Relaxed structures: Fm-3m NbC(100) on Pm-3m KTaO3(110)

9 cells of NbC(100) on 4 of KTaO3(110), with [01-2] along [1-12]; the film is strained by +2.8% and −3.1% in the plane and +0.3% along its normal. The learned potential PET-MAD placed the film on the substrate, for up to three pairs of terminations. DFT then relaxed up to 6 Å on each side of the interface, with the rest of the substrate held and the rest of the film rigid, and the same atoms of each slab alone.

The interface (54 C, 28 K, 54 Nb, 84 O and 28 Ta atoms), relaxed in r2SCAN+rVV10:
248
Lattice="7.9641 5.6315 0 -7.9641 5.6315 0 0 0 46.08" pbc="T T F"
O -1.989 3.974 6.549
O 1.993 3.974 6.549
O -1.989 9.606 6.549
O 1.993 9.606 6.549
K -3.983 5.551 7.315
K -0.001 5.551 7.315
K 3.981 5.551 7.315
K -0.001 11.183 7.315
O 0 2.581 7.904
O -3.982 8.213 7.904
O 0 8.213 7.904
O 3.982 8.213 7.904
Ta -1.999 2.902 7.984
Ta 1.983 2.902 7.984
Ta -1.999 8.534 7.984
Ta 1.983 8.534 7.984
O -5.972 6.767 9.099
O -1.99 6.767 9.099
O 1.992 6.767 9.099
O 5.974 6.767 9.099
O -1.994 4.091 9.386
O 1.988 4.091 9.386
O -1.994 9.723 9.386
O 1.988 9.723 9.386
K -3.983 2.818 10.726
K -0.001 2.818 10.726
K 3.981 2.818 10.726
O -3.982 5.622 10.71
O 0 5.622 10.71
O 3.982 5.622 10.71
Ta -5.974 5.68 10.672
Ta -1.992 5.68 10.672
Ta 1.99 5.68 10.672
Ta 5.972 5.68 10.672
K -0.001 8.449 10.726
O 0 11.254 10.71
O -1.991 1.408 12.087
O 1.991 1.408 12.087
O -5.973 4.224 12.087
O -1.991 4.224 12.087
O 1.991 4.224 12.087
O 5.973 4.224 12.087
O -1.991 7.039 12.087
O 1.991 7.039 12.087
K 0 0 13.495
O -3.982 2.816 13.495
Ta -1.991 2.816 13.495
O 0 2.816 13.495
Ta 1.991 2.816 13.495
O 3.982 2.816 13.495
K -3.982 5.631 13.495
K 0 5.631 13.495
K 3.982 5.631 13.495
Ta -1.991 8.447 13.495
O 0 8.447 13.495
Ta 1.991 8.447 13.495
O -1.991 1.408 14.903
O 1.991 1.408 14.903
O -5.973 4.224 14.903
O -1.991 4.224 14.903
O 1.991 4.224 14.903
O 5.973 4.224 14.903
O -1.991 7.039 14.903
O 1.991 7.039 14.903
O 0 0 16.311
K -3.982 2.816 16.311
K 0 2.816 16.311
K 3.982 2.816 16.311
Ta -5.973 5.631 16.311
O -3.982 5.631 16.311
Ta -1.991 5.631 16.311
O 0 5.631 16.311
Ta 1.991 5.631 16.311
O 3.982 5.631 16.311
Ta 5.973 5.631 16.311
K 0 8.447 16.311
O -1.991 1.408 17.718
O 1.991 1.408 17.718
O -5.973 4.224 17.718
O -1.991 4.224 17.718
O 1.991 4.224 17.718
O 5.973 4.224 17.718
O -1.991 7.039 17.718
O 1.991 7.039 17.718
K 0 0 19.126
O -3.982 2.816 19.126
Ta -1.991 2.816 19.126
O 0 2.816 19.126
Ta 1.991 2.816 19.126
O 3.982 2.816 19.126
K -3.982 5.631 19.126
K 0 5.631 19.126
K 3.982 5.631 19.126
Ta -1.991 8.447 19.126
O 0 8.447 19.126
Ta 1.991 8.447 19.126
O -1.99 9.845 20.547
O -1.986 1.408 20.607
O 1.992 1.411 20.61
O -1.987 4.195 20.562
O 1.991 4.2 20.56
O -1.99 7.041 20.604
O 1.986 7.038 20.616
O 1.981 9.829 20.571
K -3.964 2.804 21.874
K 0.016 2.782 21.906
Ta -5.961 5.642 21.943
Ta 1.996 5.613 21.91
Ta 5.977 5.628 21.922
K -3.974 8.392 21.916
K -0.018 8.429 21.878
O -3.987 5.562 21.951
O 0.002 5.589 21.979
O 3.978 5.617 21.962
Ta -1.988 5.657 21.951
O 0.001 11.23 21.986
O 2.035 4.019 23.294
O -1.954 4.061 23.328
O -2.058 9.676 23.252
O 1.985 9.739 23.356
O -2.079 6.79 23.524
O 1.961 6.663 23.59
O 5.99 6.729 23.573
O -5.92 6.81 23.551
Ta -1.955 2.767 24.625
O -0.067 8.151 24.557
Ta 2.009 8.339 24.561
Ta 2.044 2.853 24.699
O 3.962 8.191 24.667
Ta -1.942 8.537 24.68
O 0.028 2.575 24.823
O -3.954 8.227 24.932
K -3.925 5.48 25.01
K -0.047 5.475 25.032
K 0.167 11.121 25.017
K 4.023 5.497 25.069
O -1.806 9.809 26.031
O 1.987 4.08 26.096
O -2.148 3.756 26.163
O 1.693 8.998 26.228
C -1.942 1.374 28.124
C 2.478 1.992 28.155
Nb -2.38 3.604 28.243
Nb 2.04 4.201 28.213
C 4.234 4.513 28.228
Nb 6.45 4.785 28.223
C -7.263 5.156 28.206
C -2.833 5.785 28.173
C 1.604 6.406 28.152
C -1.04 8.243 28.221
C -4.552 3.27 28.286
C -0.16 3.897 28.251
Nb 1.181 8.589 28.254
Nb 0.26 1.69 28.369
Nb -5.037 5.461 28.416
Nb -0.608 6.104 28.403
Nb 3.821 6.72 28.391
Nb -3.29 7.936 28.378
C 0.268 1.694 30.434
C 2.043 4.207 30.446
C 6.459 4.827 30.417
C 3.817 6.704 30.445
C -3.269 7.95 30.44
C 1.162 8.581 30.445
Nb -1.935 1.386 30.484
Nb 2.465 2.041 30.503
Nb -4.582 3.26 30.509
C -2.376 3.574 30.462
Nb -0.165 3.887 30.497
Nb 4.25 4.518 30.484
C -5.043 5.461 30.459
Nb -2.81 5.746 30.512
C -0.607 6.085 30.452
Nb 1.604 6.384 30.494
Nb -1.036 8.288 30.495
Nb 0.683 10.756 30.488
C -1.938 1.383 32.717
Nb 0.272 1.699 32.672
C 2.481 2.011 32.721
C -4.59 3.264 32.737
Nb -2.376 3.577 32.687
C -0.167 3.889 32.734
Nb 2.043 4.202 32.682
C 4.254 4.514 32.727
Nb 6.465 4.824 32.668
C -7.248 5.142 32.725
Nb -5.038 5.452 32.671
C -2.821 5.767 32.728
Nb -0.612 6.079 32.679
C 1.603 6.394 32.723
Nb 3.815 6.703 32.673
Nb -3.269 7.959 32.664
C -1.055 8.267 32.727
Nb 1.161 8.585 32.675
Nb -1.938 1.385 34.938
C 0.275 1.697 34.938
Nb 2.487 2.01 34.938
Nb -4.592 3.262 34.938
C -2.38 3.575 34.938
Nb -0.168 3.887 34.938
C 2.044 4.2 34.938
Nb 4.257 4.513 34.938
C 6.469 4.826 34.938
Nb -7.247 5.139 34.938
C -5.035 5.452 34.938
Nb -2.823 5.765 34.938
C -0.61 6.077 34.938
Nb 1.602 6.39 34.938
C 3.814 6.703 34.938
C -3.265 7.955 34.938
Nb -1.053 8.267 34.938
C 1.159 8.58 34.938
Nb 0.273 1.698 37.137
Nb -2.382 3.575 37.137
Nb 2.043 4.201 37.137
Nb 6.467 4.826 37.137
Nb -5.036 5.452 37.137
Nb -0.612 6.078 37.137
Nb 3.813 6.704 37.137
Nb -3.266 7.955 37.137
Nb 1.158 8.581 37.137
C -1.939 1.384 37.192
C 2.485 2.01 37.192
C -4.594 3.261 37.192
C -0.169 3.887 37.192
C 4.255 4.512 37.192
C -7.248 5.138 37.192
C -2.824 5.764 37.192
C 1.6 6.39 37.192
C -1.054 8.267 37.192
Nb -1.939 1.386 39.259
Nb 2.486 2.012 39.259
Nb -4.593 3.264 39.259
Nb -0.169 3.889 39.259
Nb 4.256 4.515 39.259
Nb -7.248 5.141 39.259
Nb -2.824 5.766 39.259
Nb 1.601 6.392 39.259
Nb -1.054 8.269 39.259
C 0.275 1.697 39.473
C -2.379 3.574 39.473
C 2.045 4.2 39.473
C 6.47 4.826 39.473
C -5.034 5.452 39.473
C -0.61 6.077 39.473
C 3.815 6.703 39.473
C -3.264 7.954 39.473
C 1.16 8.58 39.473

The strained slab of Fm-3m NbC(100) alone (54 C and 54 Nb atoms), relaxed in r2SCAN+rVV10:
108
Lattice="7.9641 5.6315 0 -7.9641 5.6315 0 0 0 25.6" pbc="T T F"
C -1.932 1.37 7.172
C 2.493 1.996 7.172
C -4.586 3.247 7.172
C -0.162 3.873 7.172
C 4.263 4.499 7.172
C -7.241 5.124 7.172
C -2.817 5.75 7.172
C 1.608 6.376 7.172
C -1.047 8.253 7.172
Nb 0.281 1.683 7.359
Nb -2.374 3.56 7.359
Nb 2.05 4.186 7.359
Nb 6.475 4.812 7.359
Nb -5.029 5.437 7.359
Nb -0.604 6.063 7.359
Nb 3.82 6.689 7.359
Nb -3.259 7.94 7.359
Nb 1.165 8.566 7.359
C 0.281 1.683 9.428
C -2.374 3.56 9.428
C 2.05 4.186 9.428
C 6.475 4.812 9.428
C -5.029 5.437 9.428
C -0.604 6.063 9.428
C 3.82 6.689 9.428
C -3.259 7.94 9.428
C 1.165 8.566 9.428
Nb -1.932 1.37 9.502
Nb 2.493 1.996 9.502
Nb -4.586 3.247 9.502
Nb -0.162 3.873 9.502
Nb 4.263 4.499 9.502
Nb -7.241 5.124 9.502
Nb -2.817 5.75 9.502
Nb 1.608 6.376 9.502
Nb -1.047 8.253 9.502
C -1.932 1.37 11.718
Nb 0.28 1.683 11.665
C 2.493 1.996 11.718
C -4.587 3.248 11.718
Nb -2.374 3.56 11.665
C -0.162 3.873 11.718
Nb 2.05 4.186 11.665
C 4.262 4.499 11.718
Nb 6.474 4.812 11.665
C -7.241 5.125 11.718
Nb -5.029 5.438 11.665
C -2.817 5.75 11.718
Nb -0.605 6.064 11.665
C 1.608 6.376 11.718
Nb 3.82 6.689 11.665
Nb -3.26 7.941 11.665
C -1.047 8.253 11.718
Nb 1.165 8.566 11.665
Nb -1.932 1.37 13.927
C 0.281 1.683 13.927
Nb 2.493 1.996 13.927
Nb -4.586 3.247 13.927
C -2.374 3.56 13.927
Nb -0.162 3.873 13.927
C 2.05 4.186 13.927
Nb 4.263 4.499 13.927
C 6.475 4.811 13.927
Nb -7.241 5.124 13.927
C -5.029 5.437 13.927
Nb -2.817 5.75 13.927
C -0.604 6.063 13.927
Nb 1.608 6.376 13.927
C 3.82 6.689 13.927
C -3.259 7.94 13.927
Nb -1.047 8.253 13.927
C 1.165 8.566 13.927
Nb 0.279 1.683 16.126
Nb -2.375 3.561 16.126
Nb 2.049 4.186 16.126
Nb 6.473 4.812 16.126
Nb -5.03 5.438 16.126
Nb -0.606 6.063 16.126
Nb 3.819 6.689 16.126
Nb -3.26 7.941 16.126
Nb 1.164 8.566 16.126
C -1.933 1.369 16.182
C 2.491 1.995 16.182
C -4.588 3.247 16.182
C -0.163 3.872 16.182
C 4.261 4.498 16.182
C -7.242 5.124 16.182
C -2.818 5.75 16.182
C 1.606 6.375 16.182
C -1.048 8.252 16.182
Nb -1.933 1.372 18.249
Nb 2.492 1.998 18.249
Nb -4.587 3.249 18.249
Nb -0.163 3.875 18.249
Nb 4.262 4.5 18.249
Nb -7.242 5.126 18.249
Nb -2.817 5.752 18.249
Nb 1.607 6.378 18.249
Nb -1.048 8.255 18.249
C 0.281 1.683 18.462
C -2.373 3.56 18.462
C 2.051 4.186 18.462
C 6.476 4.811 18.462
C -5.028 5.437 18.462
C -0.604 6.063 18.462
C 3.821 6.689 18.462
C -3.258 7.94 18.462
C 1.166 8.566 18.462
